Relaxed structures from a DFT study of Si(nPr)(OMe)3 adsorbed on Si0.5Ge0.5(100)-(2×1), with one H on each dimer atom

They can include metastable forms and reference structures, such as a clean host or a free molecule. Learned potentials proposed many of the starting structures, and made any amorphous part.

A slab (C6Ge56H64O3Si57), relaxed in r2SCAN+rVV10 with the first 64 atoms held:
186
Lattice="15.6507 0 0 0 15.6507 0 0 0 35" pbc="T T F"
H 3.106 1.932 5.044
H 12.511 1.949 5.015
H 0.802 1.977 5.049
H 4.72 1.985 5.044
H 7.021 1.953 5.046
H 8.6 1.961 5.017
H 10.97 1.971 5.021
H 14.876 1.952 5.017
H 0.786 5.855 5
H 3.148 5.877 5.029
H 4.722 5.863 5.037
H 7.016 5.871 5.036
H 8.607 5.855 5.006
H 10.966 5.875 5.018
H 12.543 5.861 5.042
H 14.841 5.87 5.036
H 0.775 9.786 5.017
H 3.144 9.796 5.021
H 4.685 9.774 5.015
H 7.051 9.777 5.017
H 8.627 9.803 5.049
H 10.931 9.757 5.044
H 12.545 9.81 5.044
H 14.847 9.778 5.046
H 0.782 13.68 5.006
H 3.14 13.701 5.018
H 4.718 13.687 5.042
H 7.015 13.696 5.036
H 8.612 13.68 5
H 10.973 13.703 5.029
H 12.547 13.688 5.037
H 14.841 13.697 5.036
Si 1.956 1.956 5.959
Si 5.869 1.956 5.959
Ge 9.782 1.956 5.959
Ge 13.694 1.956 5.959
Ge 1.956 5.869 5.959
Si 5.869 5.869 5.959
Ge 9.782 5.869 5.959
Si 13.694 5.869 5.959
Ge 1.956 9.782 5.959
Ge 5.869 9.782 5.959
Si 9.782 9.782 5.959
Si 13.694 9.782 5.959
Ge 1.956 13.694 5.959
Si 5.869 13.694 5.959
Ge 9.782 13.694 5.959
Si 13.694 13.694 5.959
Ge 1.956 0 7.343
Si 5.869 0 7.343
Si 9.782 0 7.343
Si 13.694 0 7.343
Si 1.956 3.913 7.343
Ge 5.869 3.913 7.343
Ge 9.782 3.913 7.343
Ge 13.694 3.913 7.343
Si 1.956 7.825 7.343
Si 5.869 7.825 7.343
Ge 9.782 7.825 7.343
Si 13.694 7.825 7.343
Ge 1.956 11.738 7.343
Ge 5.869 11.738 7.343
Si 9.782 11.738 7.343
Ge 13.694 11.738 7.343
Ge 7.826 0 8.721
Ge 0.025 3.92 8.743
Si 11.74 3.937 8.714
Si 3.892 3.964 8.704
Ge 0 7.826 8.723
Si 3.913 7.768 8.677
Si 11.765 7.793 8.688
Ge 7.85 11.744 8.742
Si 3.915 11.764 8.716
Si 11.716 11.79 8.702
Si 3.939 15.619 8.69
Si 11.739 15.591 8.676
Ge 7.82 3.954 8.787
Ge 7.795 7.79 8.76
Ge 15.647 11.779 8.788
Ge 15.62 15.616 8.763
Ge 11.759 1.933 9.985
Ge 3.936 1.956 9.989
Ge 3.934 9.76 9.987
Ge 11.762 9.783 9.982
Si 7.802 1.959 10.061
Si 15.628 1.952 10.058
Si 3.94 5.874 10.138
Si 7.806 9.776 10.053
Si 15.632 9.785 10.063
Si 11.766 13.698 10.139
Si 7.791 5.88 10.232
Ge 11.755 5.872 10.167
Ge 15.641 5.876 10.224
Ge 3.929 13.698 10.174
Ge 7.816 13.702 10.222
Si 15.617 13.705 10.234
Ge 1.947 1.932 11.368
Si 5.875 1.935 11.36
Ge 9.773 1.952 11.365
Si 13.698 1.963 11.357
Ge 1.952 9.78 11.373
Si 5.878 9.787 11.351
Ge 9.775 9.754 11.362
Si 13.698 9.762 11.351
Ge 2.014 5.877 11.622
Si 5.844 5.9 11.585
Ge 9.758 5.903 11.637
Si 13.684 5.866 11.636
Ge 1.931 13.725 11.646
Si 5.863 13.695 11.64
Ge 9.838 13.695 11.619
Si 13.67 13.717 11.587
Si 5.872 0.108 12.848
Si 13.707 0.12 12.825
Si 13.674 3.798 12.836
Si 13.698 7.932 12.827
Si 5.881 7.951 12.826
Si 5.859 11.623 12.825
Si 1.938 0.124 12.917
Ge 9.78 0.107 12.948
Ge 1.972 3.798 12.936
Ge 5.842 3.815 12.855
Ge 9.805 3.811 12.934
Si 9.767 7.948 12.912
Ge 9.806 11.616 12.931
Ge 13.673 11.631 12.858
Ge 1.959 7.936 12.958
Ge 1.976 11.634 12.953
Ge 3.925 0.719 14.126
Si 7.772 0.7 14.117
Si 15.623 0.698 14.075
Ge 11.806 0.764 14.148
Si 3.93 3.164 14.139
Si 11.796 3.208 14.114
Ge 15.589 3.151 14.128
Si 7.801 8.522 14.072
Ge 11.757 8.535 14.117
Si 15.588 8.502 14.109
Si 3.986 11.039 14.107
Ge 7.772 10.975 14.122
Si 11.76 10.979 14.141
Ge 7.8 3.149 14.163
Ge 3.986 8.596 14.163
Ge 15.62 10.949 14.178
H 7.725 0.165 15.509
H 15.576 0.163 15.469
H 3.977 3.685 15.538
H 11.841 3.751 15.504
H 15.499 7.9 15.462
H 7.754 7.988 15.466
H 11.792 7.959 15.541
H 11.801 11.498 15.54
H 4.075 11.609 15.482
H 3.964 0.157 15.556
H 11.865 0.22 15.585
H 7.754 3.679 15.606
H 15.529 3.67 15.573
H 1.87 6.18 15.606
H 4.071 8.059 15.598
H 7.724 11.501 15.567
H 15.548 11.489 15.617
C 1.905 5.919 16.669
H 1.755 4.843 16.769
H 2.102 11.088 16.798
H 2.895 6.178 17.058
O 1.658 9.113 17.104
H 14.304 9.47 17.128
H 13.812 7.8 17.284
O 0.868 6.587 17.371
C 2.238 10.327 17.567
H 11.895 9.331 17.754
H 3.306 10.191 17.753
C 13.979 8.718 17.856
Si 1.083 7.999 18.157
C 12.674 9.166 18.501
H 1.766 10.679 18.49
C 15.097 8.482 18.879
H 12.812 10.1 19.052
H 12.309 8.416 19.207
O 2.249 7.868 19.302
H 15.247 9.39 19.477
H 14.784 7.71 19.593
H 1.927 5.944 20.038
C 2.156 6.957 20.386
H 3.117 6.941 20.9
H 1.385 7.266 21.098

A slab (C6Ge56H64O3Si57), relaxed in r2SCAN+rVV10 with the first 64 atoms held:
186
Lattice="15.6507 0 0 0 15.6507 0 0 0 35" pbc="T T F"
H 3.106 1.932 5.044
H 12.511 1.949 5.015
H 0.802 1.977 5.049
H 4.72 1.985 5.044
H 7.021 1.953 5.046
H 8.6 1.961 5.017
H 10.97 1.971 5.021
H 14.876 1.952 5.017
H 0.786 5.855 5
H 3.148 5.877 5.029
H 4.722 5.863 5.037
H 7.016 5.871 5.036
H 8.607 5.855 5.006
H 10.966 5.875 5.018
H 12.543 5.861 5.042
H 14.841 5.87 5.036
H 0.775 9.786 5.017
H 3.144 9.796 5.021
H 4.685 9.774 5.015
H 7.051 9.777 5.017
H 8.627 9.803 5.049
H 10.931 9.757 5.044
H 12.545 9.81 5.044
H 14.847 9.778 5.046
H 0.782 13.68 5.006
H 3.14 13.701 5.018
H 4.718 13.687 5.042
H 7.015 13.696 5.036
H 8.612 13.68 5
H 10.973 13.703 5.029
H 12.547 13.688 5.037
H 14.841 13.697 5.036
Si 1.956 1.956 5.959
Si 5.869 1.956 5.959
Ge 9.782 1.956 5.959
Ge 13.694 1.956 5.959
Ge 1.956 5.869 5.959
Si 5.869 5.869 5.959
Ge 9.782 5.869 5.959
Si 13.694 5.869 5.959
Ge 1.956 9.782 5.959
Ge 5.869 9.782 5.959
Si 9.782 9.782 5.959
Si 13.694 9.782 5.959
Ge 1.956 13.694 5.959
Si 5.869 13.694 5.959
Ge 9.782 13.694 5.959
Si 13.694 13.694 5.959
Ge 1.956 0 7.343
Si 5.869 0 7.343
Si 9.782 0 7.343
Si 13.694 0 7.343
Si 1.956 3.913 7.343
Ge 5.869 3.913 7.343
Ge 9.782 3.913 7.343
Ge 13.694 3.913 7.343
Si 1.956 7.825 7.343
Si 5.869 7.825 7.343
Ge 9.782 7.825 7.343
Si 13.694 7.825 7.343
Ge 1.956 11.738 7.343
Ge 5.869 11.738 7.343
Si 9.782 11.738 7.343
Ge 13.694 11.738 7.343
Ge 7.824 0 8.72
Ge 0.024 3.92 8.743
Si 11.741 3.939 8.717
Si 3.892 3.964 8.705
Ge -0.001 7.824 8.723
Si 3.914 7.766 8.676
Si 11.766 7.792 8.69
Ge 7.85 11.743 8.742
Si 3.916 11.764 8.714
Si 11.717 11.788 8.703
Si 3.94 15.621 8.689
Si 11.739 15.594 8.675
Ge 7.821 3.955 8.788
Ge 7.795 7.79 8.762
Ge 15.646 11.778 8.786
Ge 15.62 15.618 8.761
Ge 11.761 1.935 9.988
Ge 3.936 1.957 9.99
Ge 3.937 9.759 9.985
Ge 11.762 9.78 9.987
Si 7.801 1.959 10.059
Si 15.629 1.953 10.058
Si 3.939 5.873 10.14
Si 7.804 9.776 10.057
Si 15.629 9.784 10.061
Si 11.764 13.699 10.133
Si 7.793 5.881 10.235
Ge 11.759 5.873 10.176
Ge 15.637 5.875 10.228
Ge 3.934 13.7 10.169
Ge 7.811 13.7 10.219
Si 15.619 13.706 10.227
Ge 1.947 1.933 11.367
Si 5.875 1.935 11.36
Ge 9.771 1.952 11.363
Si 13.701 1.967 11.36
Ge 1.952 9.779 11.363
Si 5.876 9.79 11.359
Ge 9.774 9.752 11.364
Si 13.7 9.76 11.358
Ge 2.01 5.87 11.622
Si 5.845 5.896 11.586
Ge 9.761 5.904 11.644
Ge 1.936 13.73 11.633
Si 5.862 13.693 11.643
Ge 9.834 13.695 11.61
Si 13.671 13.721 11.574
Si 13.687 5.866 11.653
Si 5.872 0.107 12.848
Si 13.711 0.115 12.816
Si 5.886 7.948 12.828
Si 13.697 7.936 12.85
Si 5.854 11.624 12.841
Ge 13.669 11.645 12.847
Si 1.94 0.122 12.912
Ge 9.775 0.102 12.941
Ge 1.968 3.794 12.941
Ge 5.844 3.813 12.858
Ge 9.804 3.808 12.936
Si 13.68 3.795 12.852
Ge 1.954 7.934 12.947
Si 9.77 7.95 12.921
Ge 1.982 11.64 12.93
Ge 9.801 11.621 12.924
Ge 3.924 0.716 14.123
Si 7.772 0.698 14.117
Ge 11.805 0.745 14.134
Si 15.624 0.688 14.071
Ge 15.593 3.139 14.144
Si 3.929 3.16 14.138
Si 11.792 3.184 14.107
Si 7.803 8.523 14.079
Si 15.599 8.539 14.106
Ge 3.981 8.592 14.146
Ge 11.755 8.56 14.127
Si 3.97 11.036 14.113
Ge 7.774 10.977 14.127
Si 11.758 11 14.132
Ge 7.802 3.147 14.167
Ge 15.627 10.982 14.153
H 15.576 0.143 15.46
H 7.727 0.159 15.508
H 3.977 3.677 15.538
H 11.822 3.689 15.505
H 7.754 7.989 15.473
H 15.549 8.023 15.496
H 11.798 11.524 15.529
H 4.013 11.576 15.504
H 3.962 0.153 15.553
H 11.864 0.204 15.572
H 15.546 3.644 15.591
H 7.757 3.678 15.611
H 11.792 8.028 15.563
H 4.043 8.052 15.586
H 7.734 11.503 15.571
H 15.581 11.511 15.597
H 12.871 5.925 16.152
H 10.316 5.979 16.213
H 1.76 6.881 16.463
H 1.899 5.119 16.617
O 0.007 5.855 16.861
C 1.406 6.007 17.02
C 12.908 5.773 17.239
C 10.366 5.77 17.287
H 10.323 4.685 17.409
H 12.945 4.684 17.373
H 0.564 9.075 17.612
H 9.475 6.197 17.751
Si 14.502 6.482 17.84
H 11.644 7.431 17.786
O 14.386 8.106 17.788
C 11.644 6.342 17.889
H 1.688 6.121 18.072
C 15.356 9.013 18.289
H 14.896 9.999 18.353
H 11.665 6.144 18.966
H 0.085 4.244 19.088
H 0.051 8.715 19.282
O 14.881 6.125 19.396
C 15.143 4.798 19.824
H 14.209 4.256 19.999
H 0.049 4.842 20.76

A slab (C6Ge56H64O3Si57), relaxed in r2SCAN+rVV10 with the first 64 atoms held:
186
Lattice="15.6507 0 0 0 15.6507 0 0 0 35" pbc="T T F"
H 3.106 1.932 5.044
H 12.511 1.949 5.015
H 0.802 1.977 5.049
H 4.72 1.985 5.044
H 7.021 1.953 5.046
H 8.6 1.961 5.017
H 10.97 1.971 5.021
H 14.876 1.952 5.017
H 0.786 5.855 5
H 3.148 5.877 5.029
H 4.722 5.863 5.037
H 7.016 5.871 5.036
H 8.607 5.855 5.006
H 10.966 5.875 5.018
H 12.543 5.861 5.042
H 14.841 5.87 5.036
H 0.775 9.786 5.017
H 3.144 9.796 5.021
H 4.685 9.774 5.015
H 7.051 9.777 5.017
H 8.627 9.803 5.049
H 10.931 9.757 5.044
H 12.545 9.81 5.044
H 14.847 9.778 5.046
H 0.782 13.68 5.006
H 3.14 13.701 5.018
H 4.718 13.687 5.042
H 7.015 13.696 5.036
H 8.612 13.68 5
H 10.973 13.703 5.029
H 12.547 13.688 5.037
H 14.841 13.697 5.036
Si 1.956 1.956 5.959
Si 5.869 1.956 5.959
Ge 9.782 1.956 5.959
Ge 13.694 1.956 5.959
Ge 1.956 5.869 5.959
Si 5.869 5.869 5.959
Ge 9.782 5.869 5.959
Si 13.694 5.869 5.959
Ge 1.956 9.782 5.959
Ge 5.869 9.782 5.959
Si 9.782 9.782 5.959
Si 13.694 9.782 5.959
Ge 1.956 13.694 5.959
Si 5.869 13.694 5.959
Ge 9.782 13.694 5.959
Si 13.694 13.694 5.959
Ge 1.956 0 7.343
Si 5.869 0 7.343
Si 9.782 0 7.343
Si 13.694 0 7.343
Si 1.956 3.913 7.343
Ge 5.869 3.913 7.343
Ge 9.782 3.913 7.343
Ge 13.694 3.913 7.343
Si 1.956 7.825 7.343
Si 5.869 7.825 7.343
Ge 9.782 7.825 7.343
Si 13.694 7.825 7.343
Ge 1.956 11.738 7.343
Ge 5.869 11.738 7.343
Si 9.782 11.738 7.343
Ge 13.694 11.738 7.343
Ge 7.825 0.001 8.722
Ge 0.025 3.919 8.742
Si 11.741 3.939 8.716
Si 3.892 3.964 8.704
Ge 0 7.824 8.722
Si 3.914 7.767 8.676
Si 11.765 7.793 8.69
Ge 7.85 11.744 8.742
Si 3.915 11.763 8.714
Si 11.718 11.787 8.703
Si 3.94 15.619 8.688
Si 11.74 15.594 8.675
Ge 7.821 3.955 8.788
Ge 7.795 7.79 8.762
Ge 15.646 11.781 8.786
Ge 15.62 15.618 8.761
Ge 11.76 1.935 9.987
Ge 3.937 1.955 9.986
Ge 3.935 9.759 9.986
Ge 11.763 9.78 9.988
Si 7.804 1.96 10.063
Si 15.627 1.953 10.059
Si 3.942 5.874 10.14
Si 7.803 9.777 10.056
Si 15.631 9.786 10.058
Si 11.768 13.699 10.134
Si 7.793 5.88 10.235
Ge 11.755 5.873 10.175
Ge 15.638 5.875 10.225
Ge 3.93 13.698 10.168
Ge 7.813 13.701 10.221
Si 15.618 13.707 10.23
Ge 1.948 1.929 11.364
Si 5.874 1.935 11.359
Ge 9.775 1.956 11.368
Si 13.699 1.967 11.361
Ge 1.949 9.777 11.366
Si 5.874 9.79 11.358
Ge 9.773 9.752 11.363
Si 13.705 9.762 11.355
Ge 2.012 5.872 11.618
Si 5.846 5.896 11.588
Ge 9.757 5.902 11.647
Si 13.686 5.867 11.646
Ge 1.933 13.729 11.639
Si 5.858 13.691 11.639
Ge 9.839 13.696 11.609
Si 13.672 13.723 11.582
Si 5.868 0.103 12.841
Si 13.708 0.122 12.825
Si 13.672 3.799 12.848
Si 5.887 7.949 12.828
Si 13.698 7.936 12.841
Si 5.852 11.626 12.838
Si 1.94 0.124 12.915
Ge 9.784 0.102 12.941
Ge 1.978 3.794 12.931
Ge 5.843 3.811 12.858
Ge 9.807 3.809 12.947
Si 9.766 7.95 12.919
Ge 1.981 11.636 12.936
Ge 9.802 11.622 12.922
Ge 13.669 11.64 12.851
Ge 1.956 7.933 12.951
Ge 3.926 0.717 14.124
Si 7.773 0.682 14.103
Si 15.625 0.697 14.075
Ge 11.805 0.761 14.148
Si 3.931 3.162 14.142
Si 11.796 3.205 14.13
Ge 15.597 3.151 14.126
Si 7.802 8.537 14.076
Ge 11.755 8.55 14.115
Si 15.595 8.525 14.113
Si 3.972 11.033 14.115
Ge 7.775 10.986 14.122
Si 11.755 10.99 14.131
Ge 7.8 3.124 14.157
Ge 3.984 8.59 14.151
Ge 15.625 10.974 14.162
H 7.725 0.149 15.497
H 15.578 0.162 15.469
H 3.969 3.683 15.54
H 11.835 3.74 15.522
H 7.743 8.028 15.473
H 11.8 7.984 15.532
H 15.546 7.99 15.508
H 11.797 11.515 15.527
H 4.016 11.577 15.504
H 3.965 0.151 15.553
H 11.863 0.208 15.581
H 7.744 3.615 15.608
H 15.559 3.672 15.574
H 4.043 8.047 15.588
H 7.736 11.509 15.568
H 15.577 11.502 15.606
H 6.208 5.936 16.068
H 8.767 5.951 16.138
H 13.286 7.048 16.932
H 13.47 5.296 17.136
C 6.212 5.773 17.151
C 8.755 5.865 17.233
O 11.537 5.955 17.152
H 6.202 4.692 17.316
H 8.834 4.791 17.437
C 12.903 6.17 17.462
H 5.284 6.185 17.553
H 7.403 7.499 17.638
O 10.147 8.29 17.553
H 11.907 9.388 17.593
C 7.437 6.415 17.789
Si 10.27 6.698 17.878
H 10.418 10.266 17.983
C 10.945 9.321 18.112
H 13.057 6.312 18.536
H 7.409 6.266 18.874
H 11.122 9.152 19.177
O 10.46 6.604 19.505
H 11.303 4.695 19.614
C 10.636 5.363 20.17
H 9.675 4.859 20.309
H 11.072 5.557 21.15

A slab (C6Ge56H64O3Si57), relaxed in r2SCAN+rVV10 with the first 64 atoms held:
186
Lattice="15.6507 0 0 0 15.6507 0 0 0 35" pbc="T T F"
H 3.106 1.932 5.044
H 12.511 1.949 5.015
H 0.802 1.977 5.049
H 4.72 1.985 5.044
H 7.021 1.953 5.046
H 8.6 1.961 5.017
H 10.97 1.971 5.021
H 14.876 1.952 5.017
H 0.786 5.855 5
H 3.148 5.877 5.029
H 4.722 5.863 5.037
H 7.016 5.871 5.036
H 8.607 5.855 5.006
H 10.966 5.875 5.018
H 12.543 5.861 5.042
H 14.841 5.87 5.036
H 0.775 9.786 5.017
H 3.144 9.796 5.021
H 4.685 9.774 5.015
H 7.051 9.777 5.017
H 8.627 9.803 5.049
H 10.931 9.757 5.044
H 12.545 9.81 5.044
H 14.847 9.778 5.046
H 0.782 13.68 5.006
H 3.14 13.701 5.018
H 4.718 13.687 5.042
H 7.015 13.696 5.036
H 8.612 13.68 5
H 10.973 13.703 5.029
H 12.547 13.688 5.037
H 14.841 13.697 5.036
Si 1.956 1.956 5.959
Si 5.869 1.956 5.959
Ge 9.782 1.956 5.959
Ge 13.694 1.956 5.959
Ge 1.956 5.869 5.959
Si 5.869 5.869 5.959
Ge 9.782 5.869 5.959
Si 13.694 5.869 5.959
Ge 1.956 9.782 5.959
Ge 5.869 9.782 5.959
Si 9.782 9.782 5.959
Si 13.694 9.782 5.959
Ge 1.956 13.694 5.959
Si 5.869 13.694 5.959
Ge 9.782 13.694 5.959
Si 13.694 13.694 5.959
Ge 1.956 0 7.343
Si 5.869 0 7.343
Si 9.782 0 7.343
Si 13.694 0 7.343
Si 1.956 3.913 7.343
Ge 5.869 3.913 7.343
Ge 9.782 3.913 7.343
Ge 13.694 3.913 7.343
Si 1.956 7.825 7.343
Si 5.869 7.825 7.343
Ge 9.782 7.825 7.343
Si 13.694 7.825 7.343
Ge 1.956 11.738 7.343
Ge 5.869 11.738 7.343
Si 9.782 11.738 7.343
Ge 13.694 11.738 7.343
Ge 7.825 -0.001 8.723
Ge 0.025 3.921 8.74
Si 11.741 3.937 8.715
Si 3.891 3.962 8.703
Ge -0.001 7.826 8.722
Si 3.913 7.767 8.674
Si 11.766 7.795 8.689
Ge 7.85 11.745 8.743
Si 3.915 11.764 8.716
Si 11.717 11.789 8.705
Si 3.94 15.618 8.689
Si 11.739 15.592 8.677
Ge 7.821 3.952 8.788
Ge 7.795 7.792 8.761
Ge 15.646 11.78 8.787
Ge 15.62 15.616 8.761
Ge 11.759 1.933 9.987
Ge 3.938 1.955 9.987
Ge 3.933 9.759 9.985
Ge 11.762 9.782 9.989
Si 7.806 1.957 10.063
Si 15.632 1.954 10.052
Si 3.938 5.873 10.134
Si 7.803 9.778 10.059
Si 15.626 9.786 10.062
Si 11.763 13.698 10.141
Si 7.793 5.88 10.23
Ge 11.76 5.873 10.169
Ge 15.639 5.877 10.222
Ge 3.934 13.699 10.174
Ge 7.815 13.701 10.227
Si 15.618 13.705 10.231
Si 13.705 1.97 11.349
Ge 1.949 1.928 11.363
Si 5.876 1.934 11.358
Ge 9.775 1.945 11.372
Ge 1.947 9.778 11.365
Si 5.872 9.789 11.357
Ge 9.774 9.756 11.367
Si 13.699 9.763 11.362
Ge 2.011 5.872 11.616
Si 5.842 5.894 11.577
Ge 9.762 5.901 11.633
Si 13.688 5.87 11.643
Ge 1.933 13.729 11.639
Si 5.863 13.693 11.649
Ge 9.836 13.697 11.627
Si 13.671 13.721 11.581
Si 5.876 0.11 12.849
Si 13.711 0.126 12.809
Si 13.679 3.8 12.837
Si 5.879 7.941 12.817
Si 13.697 7.934 12.848
Si 5.85 11.62 12.844
Si 1.942 0.123 12.917
Ge 1.976 3.793 12.928
Ge 5.843 3.815 12.851
Ge 9.811 3.812 12.933
Ge 1.952 7.932 12.947
Si 9.77 7.943 12.909
Ge 1.979 11.636 12.935
Ge 9.801 11.617 12.941
Ge 13.662 11.641 12.86
Ge 9.788 0.104 12.966
Ge 3.928 0.721 14.126
Si 7.774 0.714 14.116
Si 15.622 0.696 14.07
Ge 11.823 0.764 14.144
Ge 15.597 3.15 14.125
Si 3.932 3.164 14.136
Si 11.801 3.204 14.112
Si 7.8 8.503 14.061
Ge 11.75 8.544 14.126
Si 15.596 8.525 14.117
Ge 3.981 8.585 14.146
Si 3.968 11.029 14.116
Ge 7.768 10.95 14.12
Ge 7.804 3.159 14.157
Si 11.754 10.988 14.153
Ge 15.624 10.975 14.163
H 7.7 0.206 15.513
H 15.567 0.159 15.463
H 3.973 3.688 15.533
H 11.847 3.75 15.501
H 7.75 7.971 15.456
H 15.55 7.99 15.51
H 4.006 11.566 15.508
H 3.966 0.163 15.557
H 11.924 0.228 15.567
H 7.752 3.69 15.601
H 15.556 3.672 15.57
H 4.041 8.039 15.581
H 11.787 7.971 15.551
H 7.711 11.429 15.575
H 11.793 11.506 15.551
H 15.581 11.504 15.608
H 5.966 13.686 16.064
H 8.501 13.678 16.161
H 13.24 13.623 16.666
C 5.96 13.546 17.15
O 11.269 13.736 17.193
O 10.084 0.447 17.316
H 5.971 12.47 17.338
C 8.495 13.656 17.258
H 8.583 12.596 17.524
H 5.021 13.948 17.533
C 12.63 14.024 17.478
H 8.494 1.748 17.583
H 12.81 15.1 17.552
H 7.121 15.298 17.588
H 10.117 2.459 17.659
C 7.171 14.221 17.781
Si 10.008 14.552 17.83
C 9.518 1.59 17.936
H 12.935 13.55 18.415
H 7.13 14.113 18.87
H 9.513 1.493 19.024
O 10.102 14.639 19.466
H 10.79 12.731 19.949
H 9.063 13.016 20.256
C 10.057 13.475 20.276
H 10.285 13.764 21.302

The free adsorbate (C6H16O3Si), relaxed in r2SCAN+rVV10:
26
C6H16O3Si
Si 0.614 -0.188 -0.113
C -3.448 0.925 0.235
C -2.128 0.513 -0.403
C -1.013 0.298 0.627
H -4.228 1.075 -0.513
H -3.797 0.162 0.935
H -3.337 1.857 0.795
H -2.266 -0.406 -0.979
H -1.814 1.275 -1.124
H -0.868 1.213 1.217
H -1.319 -0.47 1.348
C 1.737 2.151 -0.818
O 1.19 0.896 -1.187
H 0.978 2.796 -0.363
H 2.107 2.637 -1.72
H 2.563 2.028 -0.113
C 1.664 -1.202 2.14
O 1.786 -0.333 1.026
H 2.638 -1.273 2.625
H 0.942 -0.815 2.865
H 1.35 -2.205 1.834
C 1.377 -2.208 -1.695
O 0.368 -1.587 -0.91
H 1.6 -1.609 -2.581
H 2.299 -2.344 -1.122
H 1.008 -3.185 -2.008
